Relaxed structures from a DFT study of a Ge vacancy near the interface of pseudomorphic Si0.75Ge0.25 on Si(001)

They can include metastable forms and reference structures, such as a clean host or a free molecule. Learned potentials proposed many of the starting structures, and made any amorphous part.

A periodic cell (Ge59Si420, charge +1, net moment 1 μB), relaxed in HSE06:
479
Lattice="12.174 12.174 0 -12.174 12.174 0 0 0 32.9198" pbc="T T T"
Si -0.61 1.849 0.695
Ge -1.831 5.471 0.715
Si 1.83 6.678 0.711
Si -6.706 7.924 0.709
Si 5.47 7.922 0.707
Ge -3.054 9.132 0.714
Ge 9.121 9.13 0.715
Ge 0.633 10.302 0.693
Si -7.905 11.561 0.719
Si 4.272 11.561 0.719
Si -4.26 12.77 0.687
Si 7.915 12.768 0.691
Si -0.61 14.026 0.693
Si -9.138 15.196 0.718
Si 3.038 15.202 0.713
Si -5.495 16.458 0.69
Si 6.679 16.46 0.692
Ge -1.83 17.644 0.715
Si 1.829 18.853 0.709
Ge 0.63 22.476 0.692
Ge 0.012 0.017 2.092
Si -1.205 3.628 2.107
Si 2.406 4.844 2.064
Si -6.069 6.109 2.06
Si 6.107 6.106 2.056
Si -2.423 7.306 2.122
Si 1.235 8.472 2.115
Si -7.32 9.734 2.093
Si 4.86 9.733 2.092
Si -3.705 10.976 2.089
Si 8.472 10.972 2.093
Ge 0.014 12.196 2.089
Si -8.519 13.378 2.092
Si 3.66 13.385 2.083
Ge -4.866 14.613 2.085
Ge 7.309 14.615 2.086
Si -1.205 15.802 2.108
Si 2.405 17.019 2.063
Si -2.421 19.478 2.123
Si 1.23 20.646 2.112
Ge 4.251 5.49 3.442
Si -4.262 6.709 3.442
Ge 4.246 17.666 3.445
Si -4.261 18.877 3.44
Si -3.01 3.023 3.481
Si 0.602 4.268 3.463
Si -0.592 7.888 3.479
Si 3.047 9.127 3.475
Si -5.505 10.35 3.465
Si 6.673 10.344 3.469
Ge -1.869 11.565 3.5
Ge 10.307 11.558 3.507
Si -10.314 12.766 3.484
Si 1.866 12.779 3.471
Si -6.705 13.964 3.468
Si 5.467 13.965 3.468
Si -3.01 15.197 3.481
Si 0.603 16.444 3.465
Si -0.592 20.058 3.482
Si 3.037 21.302 3.474
Si -4.877 8.517 4.796
Si 7.301 8.505 4.799
Si -1.2 9.704 4.83
Si -9.719 10.95 4.848
Si 2.47 10.969 4.827
Si -6.088 12.17 4.847
Si 6.091 12.17 4.843
Si -1.2 21.868 4.841
Ge 1.208 2.426 4.875
Ge -3.641 4.874 4.857
Si 0.004 6.071 4.859
Si 3.62 7.309 4.854
Si -2.456 13.413 4.901
Si 9.721 13.412 4.9
Ge 1.208 14.602 4.876
Ge -7.304 15.795 4.885
Ge 4.864 15.795 4.887
Ge -3.639 17.046 4.86
Si 0.004 18.243 4.865
Si 3.606 19.488 4.852
Si 1.822 6.677 6.226
Ge -6.694 7.878 6.21
Ge 5.496 7.866 6.226
Ge -3.035 9.081 6.214
Ge 0.621 10.363 6.225
Si -7.917 11.608 6.206
Si 4.265 11.609 6.204
Si -4.288 12.811 6.232
Si 7.889 12.807 6.227
Si 1.818 18.844 6.241
Ge -3.034 21.237 6.22
Si -0.641 1.814 6.281
Si 3.028 3.044 6.291
Si -1.79 5.457 6.258
Si -0.642 13.995 6.279
Si 3.024 15.217 6.3
Si -5.462 16.419 6.275
Si 6.708 16.419 6.269
Si -1.789 17.626 6.263
Ge 0.608 22.502 6.263
Si -1.215 3.643 7.646
Si 2.425 4.874 7.625
Si -2.453 7.242 7.623
Si 1.208 8.493 7.583
Ge -7.295 9.78 7.605
Ge 4.887 9.777 7.603
Ge -3.627 10.983 7.633
Ge 8.543 10.966 7.62
Si 0.001 12.198 7.648
Si -8.521 13.392 7.623
Si 3.66 13.391 7.625
Si -4.871 14.607 7.631
Si 7.308 14.606 7.624
Si 2.42 17.045 7.643
Si 6.08 18.219 7.629
Si -2.45 19.397 7.643
Si 1.185 20.618 7.643
Si -0.003 0.014 7.655
Si -1.218 15.815 7.654
Si -6.074 18.205 7.659
Si 0.613 4.265 9.006
Si 4.255 5.442 8.991
Si -4.271 6.64 8.979
Ge -0.62 7.915 9.005
Ge 3.007 9.136 9
Si 6.716 10.345 9.008
Si -5.463 10.353 9.009
Si 10.378 11.554 9.036
Si -10.342 12.8 8.996
Si 1.836 12.789 8.991
Si -6.702 14.025 8.982
Si 5.483 14.017 8.981
Si -3.048 15.195 9.013
Si 9.128 15.191 9.003
Si 0.606 16.422 9.028
Si 4.261 17.609 8.994
Si -4.241 18.798 9.025
Ge 3.001 21.311 9.011
Si -1.782 11.591 9.051
Ge -0.652 20.002 9.097
Si 1.25 2.45 10.361
Si -3.686 4.835 10.356
Si 0.025 6.076 10.388
Ge 3.656 7.266 10.412
Ge -4.864 8.495 10.38
Ge 7.317 8.491 10.39
Si -1.224 9.763 10.416
Si -9.796 10.986 10.381
Si 2.379 10.979 10.372
Ge -6.05 12.205 10.38
Ge 6.124 12.191 10.382
Si -2.412 13.417 10.409
Si 9.735 13.37 10.374
Si 1.259 14.613 10.364
Si -7.331 15.814 10.374
Si 4.88 15.811 10.379
Si -3.671 16.969 10.421
Ge 3.65 19.431 10.411
Si -1.219 21.912 10.433
Si -0.04 18.115 10.531
Ge -0.583 1.794 11.75
Ge -1.856 5.509 11.737
Si 3.059 15.208 11.744
Si -5.523 16.432 11.744
Si 3.035 3.06 11.762
Si 1.803 6.681 11.796
Si -6.684 7.865 11.799
Si 5.494 7.871 11.801
Si -3.043 9.163 11.781
Si 0.605 10.356 11.761
Ge -7.947 11.583 11.765
Ge 4.223 11.571 11.761
Si -4.21 12.815 11.788
Si 7.961 12.778 11.794
Ge -0.563 14.068 11.816
Si 6.694 16.417 11.754
Si 1.792 18.842 11.801
Si -3.027 21.291 11.789
Si 0.611 22.515 11.778
Ge -1.898 17.415 12.031
Si -2.489 7.339 13.14
Si 1.231 8.537 13.125
Si -3.642 10.981 13.149
Si -8.536 13.431 13.145
Si 3.619 13.41 13.147
Si 7.332 14.614 13.127
Si -4.801 14.669 13.099
Si 2.438 17.02 13.109
Si 1.237 20.698 13.133
Ge -1.218 3.66 13.178
Si 2.442 4.872 13.152
Ge -7.292 9.713 13.184
Ge 4.879 9.712 13.189
Si 8.543 10.943 13.165
Si 0.011 12.158 13.157
Si -6.085 18.239 13.164
Si 6.082 18.222 13.152
Si -2.486 19.459 13.182
Si 0.025 24.311 13.169
Si -2.93 15.468 14.316
Si 0.645 4.267 14.525
Si 4.257 5.486 14.527
Si -4.283 6.701 14.529
Ge -0.632 7.962 14.508
Si -5.437 10.366 14.546
Si -1.816 11.584 14.501
Si 10.363 11.56 14.521
Si 1.838 12.726 14.508
Si -10.325 12.759 14.519
Ge -6.655 14.032 14.524
Ge 5.482 14.002 14.524
Si 9.093 15.248 14.54
Si 0.69 16.433 14.546
Si 4.247 17.644 14.539
Ge -0.631 20.141 14.514
Si 3.014 9.104 14.553
Si 6.729 10.369 14.556
Si -4.3 18.916 14.553
Si 3.018 21.287 14.552
Ge -2.404 13.53 15.766
Ge 1.234 2.426 15.918
Si -3.666 4.892 15.905
Ge 0.013 6.085 15.928
Si 3.654 7.299 15.91
Si -4.864 8.529 15.897
Si 7.297 8.553 15.925
Si -1.236 9.796 15.918
Si 2.433 10.935 15.907
Si -9.732 10.953 15.901
Si -6.071 12.17 15.909
Si 6.085 12.159 15.928
Ge 9.719 13.398 15.913
Ge 1.208 14.555 15.901
Si -7.297 15.868 15.917
Si 4.874 15.853 15.915
Si -3.646 17.091 15.869
Ge -0.026 18.247 15.906
Si 3.652 19.472 15.898
Si -1.228 21.96 15.938
Si -4.253 12.844 17.226
Si -0.614 1.835 17.315
Si -1.854 5.475 17.292
Si 1.86 6.708 17.308
Si -6.692 7.923 17.26
Si 5.473 7.931 17.273
Si -3.047 9.145 17.269
Si 9.126 9.144 17.286
Si 0.602 10.363 17.273
Si -7.908 11.571 17.264
Si 4.251 11.557 17.271
Si 7.88 12.775 17.307
Si -0.634 14.016 17.305
Si -9.092 15.235 17.298
Si 3.076 15.247 17.288
Si -5.463 16.453 17.255
Si 6.697 16.455 17.279
Si -1.868 17.65 17.302
Si 1.865 18.865 17.291
Si 0.614 22.545 17.276
Si -6.089 6.104 18.635
Si 6.099 6.104 18.626
Si -2.438 7.319 18.637
Si 1.218 8.538 18.642
Si -7.303 9.747 18.626
Si 4.861 9.744 18.646
Si -3.642 10.999 18.598
Si -0.01 12.179 18.642
Si -8.508 13.394 18.638
Si 3.646 13.389 18.63
Si -4.866 14.631 18.625
Si 7.294 14.621 18.642
Si -2.437 19.495 18.648
Si 1.213 20.705 18.628
Si 0.002 0.007 18.656
Si -1.227 3.662 18.658
Si 2.447 4.876 18.658
Si 8.513 10.958 18.659
Si -1.229 15.839 18.659
Si 2.434 17.045 18.656
Si 0.609 4.27 20.007
Si 4.277 5.486 20.003
Si -4.263 6.711 19.999
Si -0.609 7.919 19.998
Si -9.127 9.136 19.991
Si 3.038 9.143 20.009
Si 6.686 10.35 20.011
Si -5.47 10.374 19.973
Si -1.834 11.571 19.998
Si 10.346 11.569 20.01
Si -10.34 12.793 20.002
Si 1.819 12.795 19.997
Si -6.686 14.008 19.997
Si 5.47 14.011 20
Si -3.052 15.222 20.011
Si 9.121 15.222 20.011
Si 0.603 16.445 20.012
Si 4.268 17.663 20.007
Si -4.263 18.882 20.006
Si -0.605 20.095 20.001
Si -4.867 8.545 21.348
Si 1.218 2.442 21.364
Si -3.657 4.881 21.362
Si 0.001 6.096 21.364
Si 3.655 7.312 21.363
Si 7.299 8.528 21.372
Si -1.222 9.744 21.359
Si -9.738 10.962 21.358
Si 2.431 10.97 21.364
Si -6.082 12.182 21.356
Si 6.08 12.181 21.363
Si -2.439 13.394 21.364
Si 9.734 13.396 21.368
Si 1.214 14.616 21.366
Si -7.297 15.832 21.362
Si 4.866 15.833 21.365
Si -3.656 17.053 21.366
Si 0.001 18.273 21.368
Si 3.651 19.49 21.361
Si -1.218 21.918 21.367
Si -0.609 1.832 22.724
Si 3.046 3.051 22.721
Si -1.827 5.484 22.722
Si 1.828 6.702 22.723
Si -6.692 7.928 22.714
Si 5.475 7.918 22.73
Si -3.045 9.137 22.722
Si 9.13 9.134 22.728
Si 0.603 10.356 22.722
Si -7.91 11.571 22.716
Si 4.256 11.575 22.726
Si -4.261 12.784 22.726
Si 7.908 12.787 22.726
Si -0.613 14.005 22.725
Si 3.04 15.226 22.726
Si -5.477 16.439 22.729
Si 6.695 16.441 22.725
Si -1.827 17.659 22.725
Si 1.828 18.88 22.726
Si 0.61 22.528 22.723
Si -0.001 0.006 24.085
Si -1.219 3.658 24.084
Si 2.435 4.875 24.084
Si -6.087 6.098 24.078
Si 6.085 6.091 24.088
Si -2.437 7.309 24.083
Si 1.216 8.529 24.082
Si -7.304 9.747 24.081
Si 4.866 9.747 24.086
Si -3.652 10.96 24.088
Si 8.519 10.961 24.088
Si -0.004 12.179 24.087
Si -8.522 13.396 24.079
Si 3.649 13.399 24.086
Si -4.869 14.61 24.086
Si 7.303 14.613 24.085
Si -1.219 15.831 24.086
Si 2.433 17.051 24.086
Si -2.436 19.482 24.088
Si 1.217 20.704 24.087
Si -3.044 3.045 25.446
Si 0.608 4.266 25.445
Si 4.259 5.481 25.447
Si -4.261 6.697 25.444
Si -0.61 7.917 25.444
Si -9.129 9.138 25.443
Si 3.041 9.137 25.445
Si -5.479 10.349 25.446
Si 6.693 10.35 25.448
Si -1.827 11.569 25.45
Si 10.347 11.57 25.448
Si -10.348 12.789 25.444
Si 1.823 12.789 25.447
Si -6.697 14.001 25.443
Si 5.477 14.004 25.445
Si -3.044 15.218 25.448
Si 0.608 16.441 25.447
Si 4.262 17.659 25.442
Si -4.261 18.87 25.448
Si -0.61 20.091 25.448
Si 1.217 2.44 26.807
Si -3.656 4.869 26.806
Si -0.003 6.091 26.807
Si 3.649 7.308 26.803
Si -4.869 8.522 26.805
Si 7.304 8.522 26.807
Si -1.218 9.742 26.808
Si -9.739 10.963 26.804
Si 2.434 10.963 26.806
Si -6.09 12.175 26.806
Si 6.084 12.177 26.807
Si -2.435 13.395 26.813
Si 9.739 13.395 26.811
Si 1.217 14.615 26.808
Si -7.307 15.826 26.804
Si 4.87 15.831 26.803
Si -3.656 17.041 26.809
Si -0.002 18.265 26.809
Si 3.651 19.483 26.801
Si -1.219 21.917 26.808
Si -0.607 1.831 28.171
Si 3.044 3.046 28.168
Si -1.83 5.475 28.167
Si 1.826 6.699 28.166
Si -6.696 7.911 28.162
Si 5.477 7.91 28.163
Si -3.044 9.133 28.169
Si 9.129 9.133 28.169
Si 0.61 10.35 28.167
Si -7.916 11.568 28.169
Si 4.258 11.568 28.17
Si -4.266 12.783 28.169
Si 7.909 12.783 28.168
Si -0.607 14.005 28.172
Si 3.046 15.222 28.167
Si -5.484 16.431 28.169
Si 6.692 16.432 28.169
Si -1.83 17.649 28.168
Si 1.828 18.874 28.165
Si 0.611 22.525 28.165
Si -1.219 3.653 29.537
Si 2.435 4.873 29.527
Si 6.076 6.082 29.527
Si -2.441 7.301 29.524
Si 1.221 8.525 29.528
Si -7.302 9.735 29.52
Si 4.872 9.735 29.521
Si -3.654 10.959 29.531
Si 8.52 10.96 29.531
Si -12.169 12.176 29.527
Si 0.005 12.176 29.528
Si -8.523 13.395 29.532
Si 3.653 13.397 29.532
Si -4.877 14.605 29.533
Si 7.298 14.605 29.532
Si -1.218 15.828 29.537
Si 2.437 17.048 29.526
Si 6.078 18.258 29.526
Si -2.442 19.474 29.524
Si 1.221 20.7 29.527
Si 0.616 4.263 30.892
Si 4.254 5.476 30.9
Si -4.273 6.695 30.883
Si -0.61 7.906 30.876
Si -9.12 9.124 30.888
Si 3.054 9.123 30.889
Si -5.484 10.348 30.888
Si 6.691 10.348 30.888
Si -1.822 11.572 30.885
Si 10.351 11.572 30.885
Si -10.346 12.782 30.894
Si 1.83 12.782 30.894
Si -6.701 13.999 30.903
Si 5.475 14 30.903
Si -3.05 15.211 30.892
Si 9.124 15.211 30.893
Si 0.617 16.438 30.89
Si 4.256 17.653 30.898
Si -4.273 18.868 30.882
Si -0.61 20.08 30.875
Si -3.681 4.865 32.237
Si 0.019 6.096 32.245
Si -4.902 8.513 32.242
Si 7.273 8.512 32.241
Si -1.22 9.733 32.22
Si -9.699 10.958 32.24
Si 2.477 10.958 32.24
Si -3.681 17.037 32.237
Si 0.02 18.27 32.244
Si -1.221 21.906 32.218
Si 1.219 2.434 32.256
Si 3.649 7.301 32.267
Si -6.09 12.168 32.26
Si 6.087 12.168 32.26
Si -2.432 13.39 32.259
Si 9.742 13.389 32.261
Si 1.22 14.61 32.254
Si -7.321 15.823 32.267
Si 4.856 15.826 32.265
Si 3.649 19.476 32.267

A periodic cell (Ge59Si420), relaxed in HSE06:
479
Lattice="12.174 12.174 0 -12.174 12.174 0 0 0 32.9198" pbc="T T T"
Si -0.609 1.856 0.695
Ge -1.831 5.473 0.717
Si 1.827 6.684 0.708
Si -6.704 7.924 0.702
Si 5.468 7.927 0.703
Ge -3.053 9.132 0.713
Ge 9.12 9.137 0.712
Ge 0.631 10.304 0.689
Si -7.905 11.567 0.712
Si 4.271 11.564 0.713
Si -4.261 12.771 0.683
Si 7.918 12.771 0.686
Si -0.609 14.028 0.69
Si -9.139 15.205 0.712
Si 3.04 15.205 0.709
Si -5.497 16.462 0.687
Si 6.682 16.461 0.689
Ge -1.831 17.649 0.712
Si 1.831 18.858 0.706
Ge 0.63 22.484 0.69
Ge 0.014 0.027 2.091
Si -1.204 3.632 2.111
Si 2.4 4.85 2.06
Si -6.063 6.111 2.054
Si 6.103 6.111 2.051
Si -2.421 7.307 2.124
Si 1.232 8.476 2.113
Si -7.317 9.738 2.079
Si 4.857 9.738 2.087
Si -3.705 10.977 2.084
Si 8.471 10.98 2.092
Ge 0.016 12.197 2.085
Si -8.519 13.387 2.081
Si 3.664 13.388 2.077
Ge -4.868 14.616 2.079
Ge 7.317 14.616 2.082
Si -1.204 15.806 2.103
Si 2.411 17.025 2.057
Si -2.423 19.486 2.118
Si 1.233 20.654 2.106
Ge 4.242 5.5 3.435
Si -4.261 6.711 3.444
Ge 4.254 17.673 3.438
Si -4.266 18.888 3.432
Si -3.008 3.029 3.486
Si 0.602 4.274 3.469
Si -0.591 7.889 3.483
Si -9.131 9.142 3.462
Si 3.044 9.133 3.47
Si -5.507 10.347 3.456
Si 6.667 10.354 3.465
Ge -1.868 11.565 3.493
Ge 10.306 11.572 3.504
Si -10.31 12.783 3.477
Si 1.871 12.781 3.464
Si -6.709 13.967 3.461
Si 5.477 13.966 3.458
Si -3.013 15.202 3.471
Si 0.607 16.45 3.454
Si -0.591 20.071 3.472
Si 3.613 7.318 4.849
Si -4.877 8.519 4.795
Si 7.291 8.516 4.79
Si -1.201 9.706 4.83
Si -9.707 10.971 4.833
Si 2.475 10.974 4.826
Si -6.095 12.166 4.833
Si 6.088 12.177 4.847
Ge -3.645 17.054 4.845
Si 0.01 18.254 4.847
Si 3.62 19.504 4.835
Si -1.197 21.883 4.83
Ge 1.206 2.433 4.883
Ge -3.636 4.88 4.865
Si 0.009 6.075 4.87
Si -2.458 13.415 4.886
Si 9.718 13.42 4.909
Ge 1.215 14.607 4.861
Ge -7.317 15.801 4.871
Ge 4.883 15.797 4.87
Si 1.828 6.68 6.239
Ge -6.691 7.889 6.216
Ge 5.483 7.881 6.219
Ge -3.038 9.084 6.213
Ge 0.624 10.364 6.218
Si -7.914 11.613 6.211
Si 4.262 11.617 6.214
Si -4.296 12.804 6.207
Si 7.882 12.816 6.237
Si -5.479 16.432 6.249
Si -1.788 17.638 6.235
Si 1.832 18.865 6.209
Ge -3.04 21.257 6.198
Ge 0.62 22.533 6.237
Si -0.643 1.822 6.291
Si 3.029 3.049 6.298
Si -1.785 5.465 6.27
Si -0.64 13.999 6.255
Si 3.045 15.217 6.27
Si 6.71 16.425 6.274
Si 2.439 4.877 7.644
Si -2.45 7.253 7.634
Si 1.211 8.501 7.591
Ge -7.291 9.789 7.622
Ge 4.885 9.786 7.616
Ge -3.636 10.987 7.623
Ge 8.541 10.972 7.623
Si -0.001 12.202 7.627
Si -8.519 13.396 7.631
Si 3.651 13.404 7.629
Si -4.899 14.605 7.579
Si 7.296 14.614 7.639
Si -1.215 15.824 7.617
Si 2.459 17.06 7.582
Si -6.084 18.218 7.638
Si 6.083 18.226 7.634
Si -2.45 19.419 7.604
Si 1.212 20.657 7.595
Si -0.001 0.02 7.661
Si -1.214 3.65 7.661
Si -3.081 15.191 8.928
Si 0.649 16.45 8.933
Si 0.62 4.272 9.021
Si 4.276 5.444 9.012
Si -4.27 6.647 8.986
Ge -0.617 7.933 9.018
Ge 3 9.154 9.017
Si 6.721 10.343 9.021
Si -5.458 10.368 9.026
Si -1.786 11.595 9.022
Si 10.377 11.556 9.042
Si -10.34 12.801 9.005
Si 1.812 12.813 8.987
Si -6.696 14.032 8.984
Si 5.465 14.027 9.001
Si 9.122 15.197 9.015
Si 4.262 17.613 8.992
Si -4.245 18.813 8.975
Ge -0.631 20.065 9.007
Ge 3.003 21.308 9.023
Si -2.438 13.43 10.335
Si 1.223 14.66 10.326
Si -3.656 16.98 10.324
Si 1.269 2.457 10.374
Si -3.702 4.838 10.368
Si 0.023 6.089 10.398
Ge 3.661 7.277 10.422
Ge -4.866 8.5 10.392
Ge 7.337 8.478 10.389
Si -1.23 9.791 10.421
Si -9.792 10.986 10.393
Si 2.359 11.011 10.38
Ge -6.035 12.228 10.403
Ge 6.117 12.192 10.39
Si 9.737 13.372 10.381
Si -7.274 15.818 10.406
Si 4.835 15.817 10.403
Si 0.026 18.196 10.36
Ge 3.642 19.418 10.429
Si -1.212 21.906 10.426
Ge -1.864 5.512 11.743
Ge -0.724 14.384 11.713
Ge -1.716 17.258 11.718
Ge -0.573 1.793 11.754
Si 3.063 3.08 11.77
Si 1.791 6.731 11.805
Si -6.689 7.855 11.807
Si 5.511 7.867 11.807
Si -3.044 9.175 11.79
Si 0.553 10.493 11.781
Ge -7.938 11.594 11.774
Ge 4.209 11.586 11.773
Si 7.972 12.743 11.8
Si -4.175 12.846 11.797
Si 2.983 15.235 11.766
Si -5.425 16.427 11.763
Si 6.67 16.405 11.763
Si 1.77 18.81 11.799
Si -2.976 21.179 11.799
Si 0.614 22.499 11.786
Si -2.517 7.337 13.145
Si 1.196 8.616 13.12
Si -0.075 12.384 13.136
Si 7.324 14.59 13.128
Si -2.384 19.256 13.127
Si 1.227 20.668 13.137
Ge -1.218 3.659 13.181
Si 2.447 4.902 13.152
Ge -7.295 9.711 13.19
Ge 4.879 9.713 13.186
Si 8.575 10.879 13.151
Si -3.636 10.998 13.158
Si -12.124 12.135 13.17
Si 3.581 13.427 13.151
Si -8.47 13.46 13.16
Si -4.572 14.726 13.162
Si 2.186 16.956 13.175
Si -6.051 18.227 13.163
Si 6.004 18.19 13.17
Si 0.653 4.267 14.521
Si 4.278 5.486 14.524
Si -4.328 6.684 14.523
Ge -0.646 7.962 14.508
Si 6.748 10.344 14.549
Si -5.436 10.368 14.549
Si 10.379 11.538 14.515
Si -1.818 11.613 14.517
Si -10.285 12.766 14.515
Si 1.785 12.786 14.518
Ge 5.461 13.998 14.523
Ge -6.535 14.065 14.516
Si 9.087 15.238 14.537
Si 4.106 17.596 14.517
Si -4.229 18.839 14.53
Ge -0.617 20.047 14.539
Si 3.002 9.12 14.55
Si -2.647 15.404 14.572
Ge 0.14 16.302 14.562
Si 3.012 21.269 14.551
Ge 1.246 2.423 15.914
Si -3.678 4.884 15.901
Ge 0.015 6.085 15.922
Si 3.656 7.303 15.897
Si -4.877 8.521 15.897
Si 7.337 8.507 15.891
Si -1.233 9.802 15.912
Si -9.732 10.942 15.896
Si 2.405 10.96 15.887
Si 6.084 12.145 15.914
Si -6.063 12.172 15.918
Ge -2.417 13.439 15.937
Ge 9.72 13.382 15.903
Si 4.838 15.85 15.915
Si -7.266 15.868 15.918
Si -3.597 17.068 15.942
Si 3.621 19.446 15.901
Si -1.227 21.919 15.915
Ge 1.179 14.581 15.969
Si -0.034 18.236 15.981
Si 5.493 7.917 17.249
Si -0.611 1.826 17.303
Si -1.858 5.47 17.282
Si 1.866 6.702 17.301
Si -6.712 7.908 17.251
Si -3.052 9.141 17.263
Si 9.131 9.134 17.284
Si 0.6 10.358 17.28
Si -7.91 11.565 17.259
Si 4.239 11.558 17.255
Si -4.283 12.796 17.306
Si 7.874 12.77 17.299
Si -9.074 15.228 17.29
Si 3.054 15.236 17.308
Si -5.445 16.446 17.28
Si 6.675 16.452 17.266
Si 1.823 18.845 17.293
Si 0.609 22.524 17.264
Si -0.61 13.964 17.398
Si -1.838 17.693 17.361
Si -1.228 3.655 18.646
Si 2.454 4.867 18.65
Si -6.094 6.099 18.635
Si 6.101 6.101 18.633
Si -2.437 7.314 18.63
Si 1.223 8.529 18.639
Si -7.309 9.736 18.623
Si 4.865 9.737 18.621
Si -3.654 10.958 18.643
Si 8.51 10.953 18.649
Si -8.507 13.386 18.637
Si 3.648 13.383 18.636
Si 7.285 14.619 18.632
Si 1.211 20.695 18.631
Si -0.002 24.341 18.642
Si 0.003 12.137 18.706
Si -4.875 14.622 18.659
Si -1.224 15.835 18.685
Si 2.434 17.044 18.672
Si -2.444 19.514 18.693
Si 0.61 4.263 19.996
Si 4.277 5.482 20.004
Si -4.264 6.706 19.994
Si -0.608 7.911 19.995
Si -9.134 9.133 19.991
Si 3.048 9.134 20
Si -5.486 10.345 19.995
Si 6.682 10.346 20.002
Si -1.84 11.543 20.032
Si 10.343 11.564 20.003
Si -10.344 12.784 19.994
Si 1.838 12.776 20.024
Si -6.696 14 20.014
Si 5.47 14.002 20.002
Si -3.052 15.22 20.029
Si 9.117 15.218 19.999
Si 0.608 16.439 20.032
Si 4.265 17.661 20.013
Si -4.274 18.887 20.026
Si -0.601 20.104 20.022
Si 1.216 2.435 21.357
Si -3.658 4.875 21.356
Si 0.001 6.087 21.358
Si 3.655 7.307 21.362
Si -4.873 8.524 21.363
Si 7.289 8.533 21.381
Si -1.222 9.721 21.378
Si -9.739 10.958 21.358
Si 2.447 10.952 21.377
Si -6.086 12.169 21.365
Si 6.083 12.176 21.363
Si -2.44 13.386 21.377
Si 9.732 13.393 21.36
Si 1.22 14.606 21.378
Si -7.304 15.829 21.37
Si 4.867 15.828 21.366
Si -3.661 17.052 21.378
Si 0.001 18.271 21.379
Si 3.65 19.488 21.366
Si -1.217 21.925 21.378
Si -0.612 1.828 22.718
Si 3.039 3.047 22.722
Si -1.828 5.478 22.717
Si 1.826 6.697 22.721
Si -6.698 7.917 22.726
Si 5.47 7.917 22.737
Si -3.05 9.121 22.734
Si 9.126 9.136 22.731
Si 0.609 10.344 22.727
Si -7.915 11.565 22.723
Si 4.266 11.566 22.735
Si -4.265 12.776 22.733
Si 7.911 12.781 22.724
Si -0.611 13.997 22.732
Si 3.044 15.221 22.733
Si -5.482 16.435 22.736
Si 6.695 16.436 22.723
Si -1.829 17.657 22.732
Si 1.828 18.878 22.733
Si 0.611 22.532 22.73
Si -0.001 0.008 24.087
Si -1.22 3.653 24.081
Si 2.431 4.872 24.084
Si -6.089 6.088 24.084
Si 6.082 6.088 24.093
Si -2.438 7.296 24.088
Si 1.217 8.52 24.087
Si -7.305 9.742 24.086
Si 4.868 9.742 24.097
Si -3.653 10.952 24.092
Si 8.52 10.96 24.092
Si -0.001 12.171 24.09
Si -8.525 13.394 24.081
Si 3.652 13.394 24.09
Si -4.872 14.605 24.09
Si 7.304 14.609 24.083
Si -1.219 15.827 24.089
Si 2.434 17.048 24.09
Si -2.438 19.482 24.091
Si 1.216 20.704 24.09
Si 0.605 4.264 25.444
Si 4.256 5.478 25.448
Si -4.263 6.69 25.448
Si -0.612 7.911 25.447
Si -9.131 9.136 25.448
Si -5.481 10.346 25.45
Si 10.348 11.57 25.449
Si -10.349 12.79 25.447
Si 1.824 12.785 25.449
Si -6.7 13.999 25.446
Si 5.479 14 25.447
Si -3.045 15.215 25.449
Si 9.13 15.216 25.444
Si 0.607 16.438 25.448
Si 4.261 17.654 25.447
Si -0.611 20.091 25.449
Si 3.04 9.133 25.45
Si 6.696 10.348 25.453
Si -1.827 11.564 25.451
Si -4.262 18.869 25.451
Si 1.217 2.441 26.808
Si -3.657 4.863 26.808
Si -0.004 6.087 26.809
Si 3.649 7.305 26.806
Si -4.87 8.519 26.806
Si 7.306 8.521 26.811
Si -1.218 9.737 26.809
Si -9.739 10.963 26.806
Si 2.433 10.96 26.809
Si -6.091 12.173 26.808
Si 6.085 12.175 26.81
Si -2.435 13.392 26.812
Si 9.739 13.394 26.811
Si 1.216 14.612 26.809
Si -7.308 15.825 26.805
Si 4.869 15.826 26.806
Si -3.656 17.04 26.809
Si -0.003 18.264 26.809
Si 3.651 19.481 26.804
Si -1.218 21.917 26.809
Si -0.607 1.832 28.171
Si 3.043 3.047 28.169
Si -1.831 5.473 28.167
Si 1.825 6.698 28.167
Si -6.696 7.909 28.163
Si 5.477 7.91 28.163
Si -3.046 9.131 28.169
Si 9.131 9.133 28.171
Si 0.609 10.349 28.168
Si -7.916 11.568 28.17
Si 4.258 11.567 28.171
Si -4.266 12.783 28.168
Si 7.91 12.783 28.169
Si -0.608 14.004 28.172
Si 3.045 15.219 28.167
Si -5.484 16.431 28.169
Si 6.692 16.43 28.17
Si -1.83 17.649 28.168
Si 1.827 18.873 28.166
Si 0.611 22.525 28.166
Si 0.005 0.003 29.525
Si -1.219 3.654 29.537
Si 2.435 4.874 29.527
Si 6.077 6.083 29.527
Si -2.442 7.3 29.523
Si 1.22 8.525 29.527
Si -7.302 9.735 29.52
Si 4.872 9.735 29.521
Si -3.654 10.959 29.53
Si 8.521 10.96 29.531
Si 0.004 12.176 29.527
Si -8.523 13.397 29.532
Si 3.652 13.395 29.532
Si -4.877 14.606 29.531
Si 7.299 14.604 29.533
Si -1.218 15.828 29.537
Si 2.437 17.047 29.525
Si 6.078 18.257 29.525
Si -2.44 19.475 29.524
Si 1.221 20.7 29.526
Si 0.615 4.265 30.891
Si 4.254 5.48 30.898
Si -4.272 6.695 30.881
Si -0.612 7.907 30.875
Si -9.12 9.126 30.886
Si 3.053 9.124 30.886
Si -5.484 10.349 30.886
Si 6.691 10.35 30.886
Si -1.823 11.573 30.884
Si 10.353 11.575 30.883
Si -10.347 12.785 30.892
Si 1.828 12.783 30.892
Si -6.701 14.002 30.9
Si 5.475 14 30.902
Si -3.051 15.213 30.891
Si 9.125 15.212 30.892
Si 0.616 16.439 30.89
Si 4.256 17.653 30.896
Si -4.273 18.87 30.881
Si -0.61 20.082 30.875
Si -3.679 4.865 32.236
Si 0.017 6.098 32.244
Si -4.9 8.514 32.238
Si 7.273 8.515 32.239
Si -1.221 9.733 32.218
Si -9.699 10.962 32.236
Si 2.475 10.959 32.237
Si -3.681 17.04 32.235
Si 0.02 18.272 32.243
Si -1.22 21.91 32.217
Si 1.219 2.438 32.254
Si 3.647 7.304 32.266
Si -6.089 12.171 32.254
Si 6.088 12.17 32.257
Si -2.432 13.392 32.257
Si 9.745 13.392 32.258
Si 1.221 14.612 32.253
Si -7.321 15.827 32.263
Si 4.858 15.827 32.262
Si 3.65 19.477 32.263
